Relaxed structures from a DFT study of these cases:
- an O vacancy with added N near the interface of amorphous HfO2 on amorphous InGa3Zn2O8
- an O vacancy near the interface of amorphous HfO2 on amorphous InGa3Zn2O8

They can include metastable forms and reference structures, such as a clean host or a free molecule. Learned potentials proposed many of the starting structures, and made any amorphous part.

A periodic cell (Ga30Hf40In10NO159Zn20, charge +1, net moment 2 μB), relaxed in r2SCAN:
260
Lattice="11 0 0 0 11 0 0 0 25.96" pbc="T T T"
Ga 0.867 4.849 0.2
O 0.639 1.334 0.372
Ga 1.819 9.357 0.548
O 4.517 5.737 0.707
O 4.281 10.986 0.655
O 0.566 8.027 0.795
O 3.46 8.455 0.9
Zn 4.766 1.885 0.995
O 10.269 5.83 0.951
In 9.744 2.435 1.1
O 7.682 9.961 1.326
Zn 7.279 0.851 1.73
O 1.834 5.498 1.686
O 7.177 5.864 1.71
Zn 7.076 7.966 1.793
In 9.775 9.818 1.839
O 1.026 10.355 1.932
Ga 1.401 1.284 2.132
O 6.22 2.61 2.138
Zn 5.721 4.568 2.094
Ga 4.498 9.768 2.094
O 3.155 2.019 2.182
Ga 0.506 6.769 2.271
O 9.041 7.783 2.325
O 0.586 3.023 2.389
O 9.331 0.859 2.478
O 8.883 3.713 2.547
Ga 8.895 5.596 2.527
In 3.467 6.762 2.453
Zn 2.635 3.833 2.706
O 5.225 8.069 2.859
O 5.763 0.048 2.993
O 1.707 7.85 3.155
O 4.245 4.9 3.369
O 3.333 10.158 3.471
Zn 7.554 2.851 3.632
O 10.588 5.787 3.56
Zn 4.048 0.999 3.709
Ga 1.496 9.653 3.735
Ga 0.172 4.063 3.897
O 10.302 9.632 3.992
O 1.168 0.741 4.066
O 8.167 6.039 4.281
In 10.079 0.789 4.515
In 9.058 7.935 4.49
Ga 6.737 10.63 4.479
O 1.907 4.265 4.567
Ga 5.44 7.861 4.717
O 7.096 8.864 4.684
O 8.011 0.955 4.946
O 3.47 6.891 4.875
O 10.232 2.958 5.031
O 6.594 3.543 5.096
Ga 3.478 5.042 5.168
O 3.683 1.95 5.276
Ga 7.212 5.173 5.546
O 1.619 9.311 5.601
O 5.888 6.414 5.723
O 5.87 0.203 6
In 1.907 1.209 6.023
Ga 2.755 8.011 6.132
Zn 5.062 2.88 6.177
O 4.573 8.666 6.358
O 9.726 7.881 6.459
O 10.807 0.308 6.562
Zn 0.004 9.301 6.681
Ga 7.449 1.078 6.779
Ga 10.444 3.375 6.805
O 4.08 4.511 6.849
Ga 4.742 10.348 7.139
O 1.062 2.636 7.303
O 10.526 5.124 7.298
O 7.927 5.17 7.273
Zn 5.654 7.202 7.425
O 3.034 10.994 7.409
O 6.305 2.298 7.579
O 9.088 2.289 7.571
Ga 9.113 6.592 7.622
O 2.035 7.411 7.717
O 8.304 10.726 7.802
Ga 9.92 0.603 8.218
Zn 0.929 5.858 8.267
O 7.397 7.617 8.258
In 7.692 3.579 8.666
O 0.38 9.802 8.665
O 5.767 10.368 8.655
Ga 4.209 4.641 8.784
O 4.548 6.623 8.902
Ga 7.448 9.389 8.886
Ga 2.188 10.307 8.903
Zn 1.769 2.624 9.011
Zn 5.452 1.519 9.192
O 3.767 2.846 9.16
O 10.191 6.882 9.212
Ga 2.846 7.366 9.458
O 6.019 4.587 9.617
O 2.361 5.445 9.599
O 3.457 9.15 9.58
O 1.945 0.749 9.975
Ga 10.712 8.667 10.014
O 9.9 0.986 10.05
O 7.182 2.006 10.072
In 6.324 6.617 10.209
O 8.944 9.297 10.159
O 8.858 4.144 10.446
O 6.433 8.805 10.525
O 1.328 7.826 10.612
O 1.115 3.113 10.745
Ga 9.553 5.859 10.68
Ga 4.87 9.874 10.665
O 4.84 0.701 10.815
Ga 8.298 0.896 11.026
Zn 0.484 0.421 11.143
In 3.293 1.977 11.22
O 8.146 6.828 11.23
Ga 1.829 4.771 11.389
Zn 7.166 3.445 11.506
O 3.523 4.008 11.699
O 10.986 5.314 11.673
Ga 7.964 8.755 11.733
O 5.07 6.667 11.887
O 0.077 9.598 11.887
In 10.229 3.135 11.981
O 7.731 10.634 12.243
O 4.504 9.363 12.384
O 8.276 2.084 12.51
Ga 4.698 5.053 12.548
Ga 1.108 8.031 12.504
O 10.893 1.274 12.795
O 2.117 6.32 12.842
O 2.724 0.92 12.923
O 6.211 4.101 12.959
Zn 5.672 8.055 13.191
O 1.266 3.697 13.309
O 10.559 7.375 13.396
O 7.585 8.208 13.45
Zn 10.307 10.404 13.465
Zn 3.402 10.207 13.592
O 9.693 4.202 13.779
Hf 0.258 5.508 13.849
Hf 7.373 0.794 14.077
Hf 1.448 1.907 14.089
O 2.06 8.617 14.081
O 4.324 5.225 14.419
Zn 8.837 7.265 14.558
O 5.651 2.022 14.714
Hf 3.162 6.908 14.713
O 8.886 10.661 14.762
Hf 5.817 4.014 15.012
O 4.893 7.941 14.97
O 0.531 10.906 15.074
O 6.073 10.609 15.24
O 8.366 2.116 15.347
O 7.436 5.054 15.448
O 1.66 5.635 15.376
O 2.889 2.339 15.52
O 3.291 10.517 15.507
O 10.089 5.924 15.61
O 0.148 2.37 15.654
Hf 9.262 3.979 15.79
Hf 9.883 0.86 16.109
Hf 4.546 0.95 16.085
Hf 1.539 9.489 16.136
O 7.827 7.657 16.281
Hf 6.118 8.883 16.416
O 2.639 7.671 16.601
O 10.944 8.133 16.669
Hf 1.782 3.034 17.141
O 5.548 4.08 17.066
O 10.984 4.161 17.123
Hf 0.696 6.247 17.073
Hf 7.033 5.859 17.481
O 5.411 7.239 17.535
O 10.15 10.419 17.511
O 5.944 1.204 17.564
O 8.464 4.371 17.649
Hf 9.156 8.53 17.749
O 7.507 9.743 17.812
O 3.516 1.939 17.885
O 9.484 1.879 17.887
O 4.934 9.756 17.907
O 2.171 10.108 17.875
O 2.205 4.851 18.028
Hf 3.646 8.116 18.428
O 1.039 1.751 18.475
Hf 5.294 2.818 18.688
O 8.283 6.909 18.7
Hf 10.005 3.696 18.916
O 10.742 5.819 18.909
O 1.622 7.562 18.975
Hf 6.41 10.936 19.19
Hf 2.682 0.521 19.304
Hf 10.077 0.459 19.257
N 6.058 5.335 19.417
O 10.127 8.522 19.535
O 6.937 2.224 19.733
O 3.777 6.534 19.727
Hf 1.752 5.664 19.915
O 4.657 0.946 19.954
O 3.238 9.471 20.088
O 8.345 10.844 20.099
O 8.775 4.571 20.231
O 0.793 10.854 20.195
O 0.695 3.925 20.286
O 4.413 3.512 20.384
O 9.848 2.122 20.476
Hf 9.458 6.525 20.451
Hf 0.963 8.818 20.527
O 6.141 9.759 20.907
O 2.405 1.733 21.061
Hf 7.642 3.241 21.331
Hf 4.702 5.4 21.259
O 0.397 6.841 21.265
O 8.065 7.713 21.321
Hf 0.569 2.327 21.534
O 2.603 5.561 21.752
Hf 8.11 9.655 21.81
Hf 4.363 9.077 21.861
O 10.274 9.517 21.921
Hf 4.247 2.038 21.975
O 6.644 4.898 21.959
O 5.311 7.22 22.041
O 2.291 8.446 22.144
O 9.145 5.703 22.448
O 6.255 2.125 22.493
O 4.222 10.995 22.498
O 4.238 3.971 22.897
Hf 7.26 6.681 22.947
O 8.72 2.812 22.982
O 0.472 3.498 23.125
Hf 1.617 6.771 23.083
O 0.456 0.944 23.206
O 7.237 8.71 23.493
O 8.677 10.779 23.494
Hf 10.668 10.172 23.748
Hf 9.645 4.409 23.909
O 0.298 8.21 23.945
O 3.17 1.729 24.005
O 4.291 8.948 24.003
Hf 7.115 2.193 24.427
O 5.805 5.963 24.445
O 3.117 6.371 24.375
O 0.318 5.801 24.522
Hf 3.923 10.882 24.554
O 6.07 0.309 24.68
Hf 1.273 2.191 24.661
O 8.5 6.528 24.716
Hf 4.144 4.48 24.8
O 1.921 10.292 24.942
O 8.022 3.925 25.088
Hf 7.499 9.964 25.16
Hf 4.641 7.465 25.342
O 5.419 2.994 25.398
Hf 10.19 7.369 25.406
O 10.676 3.497 25.529
O 2.331 3.832 25.472
O 9.607 9.421 25.519
Zn 7.187 5.489 25.814
O 8.21 1.265 25.89
O 6.306 8.374 25.953

A periodic cell (Ga30Hf40In10NO159Zn20, charge +4, net moment 1 μB), relaxed in r2SCAN:
260
Lattice="11 0 0 0 11 0 0 0 25.96" pbc="T T T"
Zn 6.854 5.187 0.075
Ga 0.782 4.817 0.247
O 0.583 1.303 0.325
Ga 1.785 9.33 0.546
O 4.326 5.802 0.62
O 4.305 10.994 0.642
O 0.649 7.895 0.721
O 10.204 5.792 0.943
O 3.451 8.483 0.886
Zn 4.79 1.899 1.077
In 9.681 2.397 1.1
O 7.61 9.924 1.351
O 1.784 5.439 1.717
Zn 7.237 0.8 1.806
O 7.057 5.758 1.847
Zn 7.016 7.903 1.802
In 9.707 9.818 1.859
O 0.949 10.314 1.902
Ga 1.363 1.25 2.099
Ga 4.473 9.75 2.092
O 3.119 1.988 2.161
O 6.297 2.482 2.228
O 0.542 2.983 2.349
Ga 0.506 6.743 2.283
O 9.005 7.747 2.256
O 9.28 0.851 2.519
Ga 8.864 5.589 2.528
In 3.456 6.703 2.466
O 8.918 3.704 2.584
Zn 2.582 3.778 2.729
Zn 5.948 4.331 2.824
O 5.185 8.032 2.857
O 5.712 10.977 3.03
O 1.706 7.84 3.123
O 4.173 4.844 3.4
O 3.278 10.153 3.428
O 10.562 5.784 3.554
Zn 4.02 0.966 3.7
Ga 1.474 9.628 3.721
Zn 7.848 2.667 3.805
Ga 0.087 4.025 3.855
O 1.153 0.719 4.042
O 10.278 9.594 3.97
O 8.169 6.048 4.285
In 9.06 7.914 4.487
Ga 6.712 10.603 4.501
In 10.097 0.718 4.557
O 1.817 4.195 4.576
Ga 5.437 7.849 4.711
O 7.098 8.841 4.664
O 6.516 3.665 4.827
O 3.419 6.84 4.879
O 8.009 0.941 4.966
O 10.131 2.933 5.012
O 3.693 1.957 5.243
Ga 3.369 4.998 5.193
Ga 7.209 5.193 5.548
O 1.605 9.294 5.582
O 5.875 6.412 5.722
O 5.879 0.184 6.025
In 1.928 1.193 6.001
Zn 5.089 2.889 6.116
Ga 2.74 7.995 6.116
O 4.561 8.653 6.33
O 9.729 7.867 6.456
O 10.826 0.28 6.562
Zn 0.021 9.265 6.706
Ga 7.456 1.023 6.826
Ga 10.45 3.35 6.787
O 4.079 4.481 6.831
Ga 4.737 10.318 7.147
O 7.933 5.139 7.245
O 1.074 2.62 7.269
O 10.521 5.099 7.287
Zn 5.646 7.199 7.422
O 3.036 10.981 7.396
O 6.34 2.334 7.508
O 9.113 2.255 7.579
Ga 9.126 6.568 7.607
O 2.026 7.418 7.712
O 8.34 10.69 7.813
Ga 9.955 0.578 8.234
Zn 0.932 5.849 8.232
O 7.402 7.586 8.262
O 5.792 10.367 8.642
In 7.729 3.564 8.654
O 0.384 9.815 8.672
Ga 4.229 4.62 8.765
O 4.56 6.596 8.898
Ga 7.467 9.363 8.885
Ga 2.205 10.293 8.9
Zn 1.794 2.582 8.977
O 3.793 2.821 9.138
Zn 5.466 1.52 9.155
O 10.206 6.873 9.197
Ga 2.859 7.353 9.44
O 3.487 9.136 9.55
O 6.049 4.563 9.613
O 2.364 5.429 9.559
O 1.982 0.733 9.979
O 7.204 1.979 10.034
Ga 10.733 8.651 10.005
O 9.921 0.986 10.068
In 6.357 6.602 10.19
O 8.973 9.288 10.164
O 8.879 4.14 10.44
O 6.456 8.802 10.521
O 1.35 7.833 10.604
Ga 4.888 9.867 10.647
O 1.105 3.082 10.703
Ga 9.575 5.858 10.666
O 4.886 0.691 10.803
Ga 8.307 0.884 11.018
Zn 0.511 0.426 11.142
In 3.338 1.961 11.198
O 8.172 6.82 11.243
Ga 1.834 4.728 11.306
Zn 7.161 3.432 11.455
O 3.533 4.009 11.642
O 0.029 5.313 11.643
Ga 7.986 8.755 11.721
In 10.238 3.115 11.929
O 5.1 6.656 11.867
O 0.131 9.618 11.913
O 7.773 10.634 12.263
O 4.502 9.346 12.368
O 8.289 2.088 12.503
Ga 4.698 5.045 12.507
Ga 1.165 8.068 12.496
O 10.94 1.293 12.813
O 2.788 0.959 12.945
O 6.199 4.064 12.917
O 2.166 6.372 12.852
Zn 5.685 8.042 13.149
O 1.344 3.723 13.269
O 10.605 7.38 13.365
O 7.586 8.233 13.438
Zn 10.37 10.431 13.481
Zn 3.463 10.251 13.582
O 9.762 4.192 13.756
Hf 0.322 5.512 13.789
Hf 7.443 0.793 14.075
Hf 1.493 1.952 14.071
O 2.109 8.648 14.113
O 4.356 5.218 14.394
Zn 8.902 7.287 14.434
O 5.702 2.012 14.729
Hf 3.192 6.894 14.689
O 8.96 10.678 14.797
Hf 5.853 4.002 14.948
O 4.941 7.918 14.967
O 0.596 10.951 15.131
O 7.502 5.06 15.339
O 1.709 5.612 15.342
O 6.138 10.624 15.281
O 8.425 2.133 15.363
O 2.927 2.346 15.549
O 3.406 10.535 15.522
O 0.175 2.429 15.64
O 10.146 5.941 15.577
Hf 9.349 3.983 15.737
Hf 9.945 0.899 16.133
Hf 4.598 1.005 16.121
Hf 1.644 9.52 16.105
O 7.847 7.676 16.173
Hf 6.119 8.887 16.351
O 2.674 7.645 16.621
O 0.003 8.19 16.616
O 5.649 4.101 17.029
Hf 0.73 6.275 16.981
Hf 1.817 3.052 17.151
O 0.001 4.162 17.154
Hf 7.117 5.927 17.219
O 8.507 4.479 17.625
O 5.47 7.166 17.577
Hf 9.207 8.602 17.619
O 10.142 10.472 17.556
O 6.01 1.194 17.668
O 7.523 9.73 17.761
O 3.574 1.973 17.921
O 4.96 9.671 17.94
O 2.263 10.093 17.888
O 9.504 1.901 17.962
O 2.224 4.917 18
O 1.1 1.699 18.419
Hf 3.628 8.086 18.465
O 8.29 7 18.582
Hf 5.397 2.872 18.718
O 10.776 5.895 18.823
Hf 9.954 3.744 18.907
O 1.625 7.63 19.025
Hf 6.327 10.726 19.157
Hf 10.014 0.453 19.316
Hf 2.696 0.563 19.286
N 6.341 5.279 19.298
O 10.083 8.649 19.491
O 7.104 2.845 19.711
Hf 1.665 5.673 19.844
O 3.733 6.494 19.821
O 4.821 1.037 20.009
O 0.704 3.876 20.144
O 3.26 9.508 20.129
Hf 9.464 6.707 20.221
O 0.803 10.915 20.196
O 8.235 10.897 20.151
O 6.45 5.758 20.339
O 4.511 3.672 20.437
O 9.011 4.726 20.439
O 9.796 2.155 20.592
Hf 0.98 8.881 20.562
O 6.139 9.559 20.895
O 2.493 1.797 21.04
O 0.288 6.871 21.263
Hf 0.629 2.358 21.527
Hf 7.983 3.154 21.49
Hf 4.295 5.395 21.517
O 8.271 7.569 21.596
O 2.343 5.419 21.77
Hf 4.348 9.081 21.906
Hf 8.155 9.604 21.853
O 10.311 9.565 21.909
Hf 4.339 2.035 21.96
O 2.268 8.395 22.137
O 5.25 7.094 22.173
O 4.261 0.008 22.487
O 6.368 2.227 22.464
O 7.743 4.865 22.605
O 4.286 3.971 22.979
O 0.434 3.514 23.088
Hf 1.479 6.763 23.117
O 0.491 0.93 23.151
Hf 7.106 6.751 23.154
O 8.826 2.613 23.281
O 7.161 8.769 23.511
O 8.699 10.712 23.504
Hf 10.693 10.187 23.779
O 3.15 1.741 24.008
O 0.223 8.2 23.954
O 4.239 8.974 24.006
Hf 9.453 4.4 24.09
O 3.121 6.361 24.217
Hf 7.088 2.16 24.498
O 0.226 5.77 24.519
O 5.791 5.904 24.54
O 8.613 6.374 24.534
O 6.041 0.33 24.633
Hf 1.219 2.197 24.632
Hf 3.882 10.911 24.58
Hf 4.055 4.481 24.939
O 1.874 10.27 24.929
Hf 7.473 10.002 25.21
O 8.013 3.829 25.374
Hf 4.568 7.488 25.36
O 5.401 3.041 25.473
O 10.609 3.463 25.519
O 2.24 3.83 25.484
Hf 10.136 7.371 25.463
O 9.582 9.403 25.565
O 8.172 1.138 25.892
O 6.305 8.311 25.918

A periodic cell (Ga30Hf40In10NO159Zn20, charge +2, net moment 1 μB), relaxed in r2SCAN:
260
Lattice="11 0 0 0 11 0 0 0 25.96" pbc="T T T"
Ga 0.803 4.828 0.207
O 0.624 1.303 0.338
Ga 1.792 9.335 0.538
O 4.315 -0.001 0.636
O 4.374 5.816 0.628
O 0.623 7.933 0.755
O 3.455 8.491 0.888
Zn 4.79 1.906 1.041
O 10.239 5.799 0.954
In 9.682 2.41 1.087
O 7.646 9.923 1.359
O 1.802 5.446 1.695
Zn 7.252 0.803 1.771
O 7.11 5.776 1.785
Zn 7.039 7.92 1.799
In 9.74 9.811 1.849
O 0.98 10.321 1.914
Ga 1.38 1.26 2.105
Ga 4.486 9.758 2.079
O 3.139 1.999 2.166
O 6.293 2.494 2.218
Ga 0.518 6.74 2.28
O 9.02 7.749 2.288
O 0.558 2.985 2.364
In 3.473 6.715 2.428
O 9.305 0.856 2.504
Ga 8.888 5.591 2.529
O 8.919 3.703 2.588
Zn 2.6 3.8 2.701
Zn 5.946 4.385 2.659
O 5.202 8.041 2.854
O 5.731 10.991 3.016
O 1.723 7.831 3.133
O 4.207 4.865 3.378
O 3.305 10.152 3.437
O 10.582 5.78 3.563
Zn 4.035 0.977 3.695
Ga 1.496 9.627 3.72
Zn 7.778 2.678 3.758
Ga 0.118 4.028 3.862
O 1.17 0.723 4.05
O 10.287 9.607 3.976
O 8.171 6.048 4.278
In 10.103 0.739 4.537
In 9.058 7.925 4.486
Ga 6.723 10.61 4.489
O 1.857 4.213 4.561
Ga 5.428 7.854 4.709
O 7.096 8.849 4.675
O 6.508 3.659 4.845
O 3.448 6.86 4.881
O 8.012 0.957 4.952
O 10.174 2.938 5.023
Ga 3.408 5.016 5.172
O 3.701 1.949 5.253
Ga 7.21 5.188 5.535
O 1.612 9.292 5.581
O 5.89 6.424 5.723
O 5.884 0.195 6.011
In 1.927 1.208 6.006
Zn 5.092 2.902 6.112
Ga 2.748 7.998 6.125
O 4.565 8.665 6.338
O 9.735 7.871 6.451
O 10.826 0.291 6.555
Zn 0.022 9.276 6.696
Ga 7.459 1.04 6.813
Ga 10.45 3.363 6.797
O 4.083 4.498 6.826
Ga 4.741 10.336 7.139
O 7.94 5.144 7.237
O 1.073 2.629 7.281
O 10.528 5.11 7.303
Zn 5.656 7.211 7.421
O 3.035 10.986 7.396
O 6.337 2.338 7.511
O 9.107 2.267 7.574
Ga 9.121 6.58 7.61
O 2.025 7.425 7.716
O 8.338 10.699 7.797
Ga 9.953 0.584 8.225
Zn 0.924 5.863 8.272
O 7.408 7.601 8.251
O 5.795 10.383 8.632
In 7.719 3.578 8.659
O 0.381 9.821 8.665
Ga 4.221 4.641 8.764
O 4.553 6.622 8.891
Ga 7.461 9.377 8.881
Ga 2.2 10.312 8.903
Zn 1.78 2.626 8.994
O 3.784 2.845 9.135
Zn 5.456 1.541 9.155
O 10.199 6.887 9.201
Ga 2.855 7.37 9.448
O 6.035 4.59 9.591
O 2.368 5.449 9.584
O 3.478 9.156 9.566
O 1.959 0.757 9.966
O 7.189 2.002 10.042
Ga 10.723 8.675 10.016
O 9.912 0.989 10.054
In 6.334 6.617 10.2
O 8.957 9.301 10.158
O 8.87 4.149 10.434
O 6.443 8.811 10.508
O 1.341 7.842 10.599
O 1.126 3.118 10.728
Ga 9.56 5.867 10.671
Ga 4.884 9.882 10.664
O 4.854 0.708 10.782
Ga 8.302 0.898 11.015
Zn 0.502 0.443 11.146
In 3.316 1.985 11.203
O 8.154 6.834 11.224
Ga 1.844 4.774 11.372
Zn 7.176 3.445 11.487
O 3.545 4.021 11.665
O 10.998 5.32 11.657
Ga 7.972 8.766 11.724
O 5.084 6.686 11.878
O 0.106 9.619 11.883
In 10.243 3.138 11.967
O 7.727 10.647 12.239
O 4.53 9.38 12.389
O 8.299 2.095 12.492
Ga 4.716 5.064 12.523
Ga 1.14 8.058 12.495
O 10.931 1.297 12.806
O 2.138 6.349 12.821
O 2.766 0.946 12.923
O 6.227 4.111 12.936
Zn 5.69 8.063 13.194
O 1.303 3.726 13.286
O 10.583 7.4 13.377
O 7.599 8.226 13.438
Zn 10.357 10.42 13.473
Zn 3.454 10.247 13.604
O 9.723 4.207 13.778
Hf 0.276 5.528 13.817
Hf 7.404 0.799 14.077
Hf 1.494 1.947 14.08
O 2.098 8.643 14.08
O 4.338 5.243 14.389
Zn 8.867 7.313 14.54
O 5.688 2.025 14.708
Hf 3.189 6.925 14.693
O 8.927 10.68 14.763
Hf 5.817 4.018 14.993
O 4.918 7.956 14.983
O 0.565 10.912 15.08
O 8.41 2.141 15.341
O 1.684 5.653 15.333
O 6.116 10.627 15.267
O 2.938 2.38 15.52
O 7.44 5.063 15.468
O 3.345 10.555 15.523
O 10.107 5.959 15.586
O 0.216 2.367 15.663
Hf 9.264 4.022 15.777
Hf 9.921 0.891 16.104
Hf 4.592 0.999 16.121
Hf 1.598 9.516 16.122
O 7.837 7.703 16.255
Hf 6.12 8.909 16.433
O 2.655 7.67 16.605
O 10.973 8.176 16.638
O 5.527 4.06 17.011
Hf 0.724 6.281 17.003
Hf 1.822 3.041 17.141
O 0.008 4.174 17.09
Hf 6.979 5.838 17.476
O 10.155 10.45 17.515
O 5.982 1.223 17.61
O 5.414 7.231 17.572
O 8.513 4.43 17.68
Hf 9.159 8.59 17.673
O 7.521 9.787 17.818
O 3.525 1.943 17.904
O 9.49 1.895 17.9
O 4.95 9.754 17.944
O 2.222 10.095 17.889
O 2.215 4.892 17.992
Hf 3.65 8.137 18.442
O 1.036 1.757 18.476
O 8.215 6.987 18.674
Hf 5.354 2.864 18.768
O 10.776 5.855 18.828
Hf 10.049 3.699 18.88
O 1.636 7.599 19.012
Hf 6.444 10.969 19.233
Hf 2.699 0.543 19.306
Hf 10.083 0.471 19.261
N 6.293 4.8 19.298
O 10.107 8.547 19.497
O 6.982 2.16 19.832
O 3.774 6.489 19.751
Hf 1.703 5.665 19.86
O 4.679 0.97 20.005
O 3.269 9.481 20.124
O 8.384 10.812 20.144
O 0.736 3.891 20.207
Hf 9.44 6.616 20.235
O 0.802 10.85 20.167
O 4.275 3.531 20.407
O 9.031 4.617 20.369
O 9.803 2.139 20.526
O 6.507 4.983 20.635
Hf 0.964 8.834 20.555
O 6.194 9.685 20.941
O 2.397 1.711 21.095
Hf 4.458 5.378 21.325
O 0.291 6.822 21.27
Hf 7.834 3.205 21.389
Hf 0.566 2.355 21.539
O 8.3 7.592 21.579
O 2.454 5.49 21.747
Hf 8.195 9.612 21.845
Hf 4.384 9.103 21.872
O 10.35 9.536 21.929
Hf 4.247 2.062 21.968
O 5.297 7.12 22.105
O 2.277 8.398 22.135
O 4.245 0.011 22.49
O 6.268 2.315 22.517
O 8.005 4.967 22.659
O 4.285 4.05 22.934
O 8.757 2.622 23.145
O 0.399 3.52 23.108
Hf 1.537 6.752 23.089
Hf 7.116 6.762 23.075
O 0.473 0.944 23.189
O 7.211 8.746 23.531
O 8.726 10.712 23.509
Hf 10.718 10.173 23.78
O 3.155 1.751 23.992
Hf 9.477 4.366 24.012
O 0.263 8.191 23.965
O 4.272 8.973 23.987
O 3.099 6.393 24.296
Hf 7.078 2.165 24.464
O 0.212 5.767 24.489
O 5.797 5.926 24.497
O 6.06 0.311 24.622
Hf 1.233 2.206 24.643
Hf 3.904 10.905 24.555
O 8.536 6.415 24.669
Hf 4.103 4.502 24.889
O 1.895 10.269 24.925
Hf 7.5 9.995 25.202
O 8.042 3.797 25.334
O 5.386 3.009 25.437
Hf 10.159 7.359 25.438
Hf 4.586 7.489 25.353
O 10.635 3.456 25.53
O 2.272 3.849 25.457
O 9.607 9.403 25.565
O 8.18 1.137 25.886
Zn 7.093 5.376 25.896
O 6.303 8.342 25.942
